Relaxed crystal structures

HfTi2PbC2 (P63/mmc), relaxed in r2SCAN:
{"group": "P6_3/mmc", "cell": {"a": 3.239, "c": 19.212}, "sites": [["Hf", "2a", 0, 0, 0], ["Pb", "2b", 0, 0, 0.25], ["Ti", "4f", "1/3", "2/3", 0.1255], ["C", "4f", "1/3", "2/3", 0.5729]]}

Ti3TaC3Sb2 (P21/m), relaxed in r2SCAN:
{"group": "P2_1/m", "cell": {"a": 5.468, "b": 3.159, "c": 15.932, "beta": 83.43}, "sites": [["C", "2e", 0.2453, 0.25, 0.0007], ["Ta", "2e", 0.5575, 0.25, 0.0781], ["Ti", "2e", 0.0576, 0.75, 0.0759], ["C", "2e", 0.8625, 0.25, 0.1614], ["C", "2e", 0.3628, 0.75, 0.1611], ["Ti", "2e", 0.1721, 0.25, 0.2273], ["Ti", "2e", 0.676, 0.75, 0.2286], ["Sb", "2e", 0.4575, 0.25, 0.3753], ["Sb", "2e", -0.0414, 0.75, 0.3751]]}

Ti3TaSn2C3 (P21/m), relaxed in r2SCAN:
{"group": "P2_1/m", "cell": {"a": 5.465, "b": 3.159, "c": 15.156, "beta": 76.08}, "sites": [["C", "2e", 0.2453, 0.25, 0.0006], ["Ta", "2e", 0.5272, 0.25, 0.0848], ["Ti", "2e", 0.028, 0.75, 0.0824], ["C", "2e", 0.8007, 0.25, 0.1737], ["C", "2e", 0.3008, 0.75, 0.1734], ["Ti", "2e", 0.0846, 0.25, 0.2454], ["Ti", "2e", 0.5875, 0.75, 0.2471], ["Sn", "2e", 0.3151, 0.25, 0.4007], ["Sn", "2e", -0.1826, 0.75, 0.4006]]}

Ti4C3As2 (R-3m), relaxed in r2SCAN:
{"group": "R-3m", "cell": {"a": 3.064, "c": 46.634}, "sites": [["C", "3a", 0, 0, 0], ["Ti", "6c", 0, 0, 0.3594], ["C", "6c", 0, 0, 0.2788], ["Ti", "6c", 0, 0, 0.078], ["As", "6c", 0, 0, 0.4561]]}

Ti4Ge2C3 (R-3m), relaxed in r2SCAN:
{"group": "R-3m", "cell": {"a": 3.088, "c": 40.991}, "sites": [["C", "3a", 0, 0, 0], ["Ti", "6c", 0, 0, 0.3627], ["C", "6c", 0, 0, 0.2715], ["Ti", "6c", 0, 0, 0.0881], ["Ge", "6c", 0, 0, 0.4704]]}

Ti9Ta3Sn6C8 (Pm), relaxed in r2SCAN:
{"group": "Pm", "cell": {"a": 5.488, "b": 3.171, "c": 21.508, "beta": 89.98}, "sites": [["Sn", "1a", 0, 0, 0], ["Sn", "1b", 0.4995, 0.5, 0.0001], ["Ti", "1a", 0.3332, 0, 0.1076], ["Ti", "1b", 0.8331, 0.5, 0.1076], ["C", "1a", 0.6663, 0, 0.1572], ["C", "1b", 0.1662, 0.5, 0.1571], ["Ta", "1a", -0.0005, 0, 0.218], ["Ta", "1b", 0.4996, 0.5, 0.218], ["C", "1a", 0.3328, 0, 0.2789], ["C", "1b", 0.8328, 0.5, 0.2789], ["Ti", "1a", 0.666, 0, 0.3288], ["Ti", "1b", 0.166, 0.5, 0.3288], ["Sn", "1a", -0.0001, 0, 0.4339], ["Sn", "1b", 0.4996, 0.5, 0.4339], ["Sn", "1a", -0.0008, 0, 0.5687], ["Sn", "1b", 0.5008, 0.5, 0.5686], ["Ti", "1a", 0.6652, 0, 0.6746], ["Ti", "1b", 0.1689, 0.5, 0.6736], ["C", "1a", 0.3345, 0, 0.7235], ["C", "1b", 0.8325, 0.5, 0.7233], ["Ta", "1a", 0.0005, 0, 0.7834], ["Ti", "1b", 0.5003, 0.5, 0.7834], ["C", "1a", 0.6662, 0, 0.8433], ["C", "1b", 0.1683, 0.5, 0.8434], ["Ti", "1a", 0.3356, 0, 0.8921], ["Ti", "1b", 0.8318, 0.5, 0.8929]]}

Ti9Ta3Sn3C8As3 (Pm), relaxed in r2SCAN:
{"group": "Pm", "cell": {"a": 5.419, "b": 3.165, "c": 21.328, "beta": 89.95}, "sites": [["As", "1a", 0, 0, 0], ["Sn", "1b", 0.4925, 0.5, 0.0001], ["Ti", "1a", 0.3292, 0, 0.1014], ["Ti", "1b", 0.8405, 0.5, 0.0991], ["C", "1a", 0.6681, 0, 0.1501], ["C", "1b", 0.1665, 0.5, 0.1514], ["Ta", "1a", 0.0004, 0, 0.2126], ["Ta", "1b", 0.5016, 0.5, 0.2119], ["C", "1a", 0.333, 0, 0.2742], ["C", "1b", 0.8359, 0.5, 0.2746], ["Ti", "1a", 0.6626, 0, 0.3243], ["Ti", "1b", 0.1728, 0.5, 0.3256], ["Sn", "1a", -0.0023, 0, 0.4333], ["As", "1b", 0.5149, 0.5, 0.4191], ["Sn", "1a", -0.0009, 0, 0.5692], ["As", "1b", 0.5169, 0.5, 0.5836], ["Ti", "1a", 0.6643, 0, 0.679], ["Ti", "1b", 0.1774, 0.5, 0.6771], ["C", "1a", 0.3369, 0, 0.7284], ["C", "1b", 0.8367, 0.5, 0.7281], ["Ta", "1a", 0.0026, 0, 0.7888], ["Ti", "1b", 0.5046, 0.5, 0.7898], ["C", "1a", 0.6701, 0, 0.8501], ["C", "1b", 0.1703, 0.5, 0.849], ["Ti", "1a", 0.3339, 0, 0.8984], ["Ti", "1b", 0.841, 0.5, 0.9016]]}

Hf3Ti9Sn3C8As3 (Pm), relaxed in r2SCAN:
{"group": "Pm", "cell": {"a": 5.477, "b": 3.194, "c": 21.509, "beta": 90.06}, "sites": [["As", "1a", 0, 0, 0], ["Sn", "1b", 0.4939, 0.5, 0.0003], ["Ti", "1a", 0.3315, 0, 0.1007], ["Ti", "1b", 0.8403, 0.5, 0.0988], ["C", "1a", 0.6703, 0, 0.1486], ["C", "1b", 0.1672, 0.5, 0.1499], ["Hf", "1a", 0.002, 0, 0.215], ["Hf", "1b", 0.5036, 0.5, 0.2139], ["C", "1a", 0.3364, 0, 0.2798], ["C", "1b", 0.8366, 0.5, 0.2802], ["Ti", "1a", 0.6653, 0, 0.3292], ["Ti", "1b", 0.1754, 0.5, 0.3298], ["Sn", "1a", 0.0051, 0, 0.4365], ["As", "1b", 0.5112, 0.5, 0.4226], ["Sn", "1a", 0.0021, 0, 0.57], ["As", "1b", 0.5042, 0.5, 0.5833], ["Ti", "1a", 0.6601, 0, 0.6769], ["Ti", "1b", 0.1754, 0.5, 0.6768], ["C", "1a", 0.3383, 0, 0.727], ["C", "1b", 0.8285, 0.5, 0.7253], ["Hf", "1a", -0.0009, 0, 0.7882], ["Ti", "1b", 0.5014, 0.5, 0.7893], ["C", "1a", 0.6638, 0, 0.851], ["C", "1b", 0.1709, 0.5, 0.8511], ["Ti", "1a", 0.3336, 0, 0.8993], ["Ti", "1b", 0.8368, 0.5, 0.9012]]}

Hf3Ti9Sn6C8 (Pm), relaxed in r2SCAN:
{"group": "Pm", "cell": {"a": 5.558, "b": 3.209, "c": 21.595, "beta": 90.01}, "sites": [["Sn", "1a", 0, 0, 0], ["Sn", "1b", 0.5003, 0.5, 0.0004], ["Ti", "1a", 0.3338, 0, 0.1073], ["Ti", "1b", 0.834, 0.5, 0.1072], ["C", "1a", 0.6674, 0, 0.1556], ["C", "1b", 0.1675, 0.5, 0.1557], ["Hf", "1a", 0.0009, 0, 0.2204], ["Hf", "1b", 0.5009, 0.5, 0.2204], ["C", "1a", 0.3342, 0, 0.2855], ["C", "1b", 0.8342, 0.5, 0.2855], ["Ti", "1a", 0.6678, 0, 0.3339], ["Ti", "1b", 0.1676, 0.5, 0.3339], ["Sn", "1a", 0.0009, 0, 0.4374], ["Sn", "1b", 0.5009, 0.5, 0.4372], ["Sn", "1a", 0.0005, 0, 0.5692], ["Sn", "1b", 0.5008, 0.5, 0.5688], ["Ti", "1a", 0.6643, 0, 0.6726], ["Ti", "1b", 0.17, 0.5, 0.6727], ["C", "1a", 0.3384, 0, 0.7213], ["C", "1b", 0.8288, 0.5, 0.7201], ["Hf", "1a", 0.0002, 0, 0.783], ["Ti", "1b", 0.5002, 0.5, 0.783], ["C", "1a", 0.6617, 0, 0.8441], ["C", "1b", 0.1716, 0.5, 0.8455], ["Ti", "1a", 0.3363, 0, 0.8929], ["Ti", "1b", 0.8297, 0.5, 0.8929]]}

Ti9Ta3Sn3C8Bi3 (Pm), relaxed in r2SCAN:
{"group": "Pm", "cell": {"a": 5.526, "b": 3.196, "c": 22.947, "beta": 94.38}, "sites": [["Bi", "1a", 0, 0, 0], ["Sn", "1b", 0.5004, 0.5, 0.0002], ["Ti", "1a", 0.3678, 0, 0.1023], ["Ti", "1b", 0.8644, 0.5, 0.1029], ["C", "1a", 0.7137, 0, 0.1479], ["C", "1b", 0.2139, 0.5, 0.1475], ["Ta", "1a", 0.0656, 0, 0.2043], ["Ta", "1b", 0.5646, 0.5, 0.2044], ["C", "1a", 0.4167, 0, 0.262], ["C", "1b", 0.9165, 0.5, 0.2617], ["Ti", "1a", 0.7651, 0, 0.307], ["Ti", "1b", 0.2633, 0.5, 0.3067], ["Sn", "1a", 0.1309, 0, 0.4142], ["Bi", "1b", 0.63, 0.5, 0.416], ["Bi", "1a", -0.1327, 0, 0.586], ["Sn", "1b", 0.3697, 0.5, 0.5876], ["Ti", "1a", 0.5679, 0, 0.6958], ["Ti", "1b", 0.0738, 0.5, 0.6945], ["C", "1a", 0.2519, 0, 0.7401], ["C", "1b", 0.7511, 0.5, 0.7399], ["Ta", "1a", -0.063, 0, 0.7966], ["Ti", "1b", 0.4354, 0.5, 0.7968], ["C", "1a", 0.6193, 0, 0.8524], ["C", "1b", 0.1223, 0.5, 0.8527], ["Ti", "1a", 0.3047, 0, 0.8976], ["Ti", "1b", 0.7978, 0.5, 0.8977]]}

Ti9Ta3Sn3C8As3 (Pm), relaxed in PBEsol:
{"group": "Pm", "cell": {"a": 5.379, "b": 3.135, "c": 21.187, "beta": 89.94}, "sites": [["As", "1a", 0, 0, 0], ["Sn", "1b", 0.4928, 0.5, 0.0002], ["Ti", "1a", 0.3272, 0, 0.1018], ["Ti", "1b", 0.8385, 0.5, 0.0998], ["C", "1a", 0.6665, 0, 0.1507], ["C", "1b", 0.1651, 0.5, 0.1521], ["Ta", "1a", -0.0012, 0, 0.2135], ["Ta", "1b", 0.5001, 0.5, 0.2129], ["C", "1a", 0.3319, 0, 0.2751], ["C", "1b", 0.8338, 0.5, 0.2758], ["Ti", "1a", 0.6617, 0, 0.3258], ["Ti", "1b", 0.1714, 0.5, 0.3264], ["Sn", "1a", 0.0008, 0, 0.4338], ["As", "1b", 0.5095, 0.5, 0.4217], ["Sn", "1a", 0.0028, 0, 0.5693], ["As", "1b", 0.5127, 0.5, 0.5816], ["Ti", "1a", 0.6638, 0, 0.678], ["Ti", "1b", 0.1765, 0.5, 0.6768], ["C", "1a", 0.3367, 0, 0.7282], ["C", "1b", 0.8347, 0.5, 0.7273], ["Ta", "1a", 0.0011, 0, 0.7882], ["Ti", "1b", 0.5032, 0.5, 0.7891], ["C", "1a", 0.6677, 0, 0.8495], ["C", "1b", 0.1695, 0.5, 0.8485], ["Ti", "1a", 0.3318, 0, 0.8981], ["Ti", "1b", 0.8388, 0.5, 0.9008]]}

Ti9Nb3Sn3C8As3 (Pm), relaxed in PBEsol:
{"group": "Pm", "cell": {"a": 5.38, "b": 3.14, "c": 21.186, "beta": 90.03}, "sites": [["As", "1a", 0, 0, 0], ["Sn", "1b", 0.4931, 0.5, 0.0003], ["Ti", "1a", 0.3284, 0, 0.1021], ["Ti", "1b", 0.8393, 0.5, 0.1002], ["C", "1a", 0.668, 0, 0.1503], ["C", "1b", 0.1663, 0.5, 0.1517], ["Nb", "1a", 0.0007, 0, 0.2139], ["Nb", "1b", 0.5016, 0.5, 0.2133], ["C", "1a", 0.3339, 0, 0.2763], ["C", "1b", 0.836, 0.5, 0.277], ["Ti", "1a", 0.6641, 0, 0.3263], ["Ti", "1b", 0.174, 0.5, 0.3269], ["Sn", "1a", 0.004, 0, 0.4345], ["As", "1b", 0.5118, 0.5, 0.4224], ["Sn", "1a", 0.0027, 0, 0.5695], ["As", "1b", 0.5083, 0.5, 0.5815], ["Ti", "1a", 0.662, 0, 0.6776], ["Ti", "1b", 0.1743, 0.5, 0.6771], ["C", "1a", 0.3365, 0, 0.728], ["C", "1b", 0.8318, 0.5, 0.7268], ["Nb", "1a", -0.0001, 0, 0.7882], ["Ti", "1b", 0.5022, 0.5, 0.789], ["C", "1a", 0.6658, 0, 0.8497], ["C", "1b", 0.1699, 0.5, 0.8489], ["Ti", "1a", 0.3311, 0, 0.8982], ["Ti", "1b", 0.8385, 0.5, 0.9006]]}

Ti7Ta2Sn2C6As2 (P2/m), relaxed in PBEsol:
{"group": "P2/m", "cell": {"a": 5.385, "b": 3.137, "c": 30.091, "beta": 89.56}, "sites": [["Ta", "1a", 0, 0, 0], ["Ta", "1e", 0.5, 0.5, 0], ["C", "2m", 0.3308, 0, 0.044], ["C", "2n", 0.8326, 0.5, 0.0431], ["Ti", "2m", 0.6683, 0, 0.0783], ["Ti", "2n", 0.158, 0.5, 0.08], ["As", "2m", -0.0066, 0, 0.1496], ["Sn", "2n", 0.5018, 0.5, 0.1498], ["Ti", "2m", 0.6593, 0, 0.2215], ["Ti", "2n", 0.1522, 0.5, 0.2196], ["C", "2m", 0.3221, 0, 0.2557], ["C", "2n", 0.8205, 0.5, 0.2565], ["Ta", "2m", -0.0126, 0, 0.2988], ["Ti", "2n", 0.4856, 0.5, 0.2982], ["C", "2m", 0.6505, 0, 0.3411], ["C", "2n", 0.1523, 0.5, 0.3416], ["Ti", "2m", 0.3221, 0, 0.3762], ["Ti", "2n", 0.8095, 0.5, 0.3774], ["Sn", "2m", -0.0167, 0, 0.4527], ["As", "2n", 0.4684, 0.5, 0.444]]}

Ti7Ta2Sn2C6As2 (P2/m), relaxed in r2SCAN:
{"group": "P2/m", "cell": {"a": 5.424, "b": 3.168, "c": 30.277, "beta": 89.52}, "sites": [["Ta", "1a", 0, 0, 0], ["Ta", "1e", 0.5, 0.5, 0], ["C", "2m", 0.3305, 0, 0.0439], ["C", "2n", 0.8326, 0.5, 0.0431], ["Ti", "2m", 0.6675, 0, 0.0779], ["Ti", "2n", 0.1572, 0.5, 0.0798], ["As", "2m", -0.006, 0, 0.1492], ["Sn", "2n", 0.5028, 0.5, 0.1494], ["Ti", "2m", 0.6581, 0, 0.221], ["Ti", "2n", 0.1512, 0.5, 0.2188], ["C", "2m", 0.3204, 0, 0.255], ["C", "2n", 0.8204, 0.5, 0.2558], ["Ta", "2m", -0.0138, 0, 0.2982], ["Ti", "2n", 0.4846, 0.5, 0.2975], ["C", "2m", 0.6506, 0, 0.3407], ["C", "2n", 0.1504, 0.5, 0.3408], ["Ti", "2m", 0.3216, 0, 0.3753], ["Ti", "2n", 0.8084, 0.5, 0.3771], ["Sn", "2m", -0.0107, 0, 0.4526], ["As", "2n", 0.4647, 0.5, 0.4424]]}

Ti7Ta2Sn2C6As2 (P2/m), relaxed in r2SCAN:
{"group": "P2/m", "cell": {"a": 5.52, "b": 3.19, "c": 28.979, "beta": 89.97}, "sites": [["Ta", "1a", 0, 0, 0], ["Ta", "1e", 0.5, 0.5, 0], ["C", "2m", 0.3332, 0, 0.0447], ["C", "2n", 0.8333, 0.5, 0.0447], ["Ti", "2m", 0.6664, 0, 0.082], ["Ti", "2n", 0.1663, 0.5, 0.0821], ["As", "2m", -0.0005, 0, 0.1455], ["As", "2n", 0.5002, 0.5, 0.1455], ["Ti", "2m", 0.6649, 0, 0.209], ["Ti", "2n", 0.1684, 0.5, 0.2084], ["C", "2m", 0.334, 0, 0.2463], ["C", "2n", 0.832, 0.5, 0.2462], ["Ta", "2m", -0.0001, 0, 0.2901], ["Ti", "2n", 0.4999, 0.5, 0.29], ["C", "2m", 0.6658, 0, 0.3347], ["C", "2n", 0.1678, 0.5, 0.3348], ["Ti", "2m", 0.3351, 0, 0.3706], ["Ti", "2n", 0.8314, 0.5, 0.3714], ["Sn", "2m", 0.001, 0, 0.4496], ["Sn", "2n", 0.4988, 0.5, 0.4496]]}

Ti7Ta2Sn2C6As2 (R-3m), relaxed in r2SCAN:
{"group": "R-3m", "cell": {"a": 3.192, "c": 86.631}, "sites": [["Ti", "3a", 0, 0, 0], ["As", "6c", 0, 0, 0.3132], ["Ti", "6c", 0, 0, 0.0416], ["C", "6c", 0, 0, 0.3874], ["Ta", "6c", 0, 0, 0.2641], ["C", "6c", 0, 0, 0.0836], ["Ti", "6c", 0, 0, 0.4304], ["C", "6c", 0, 0, 0.2208], ["Ti", "6c", 0, 0, 0.1242], ["Sn", "6c", 0, 0, 0.4835]]}
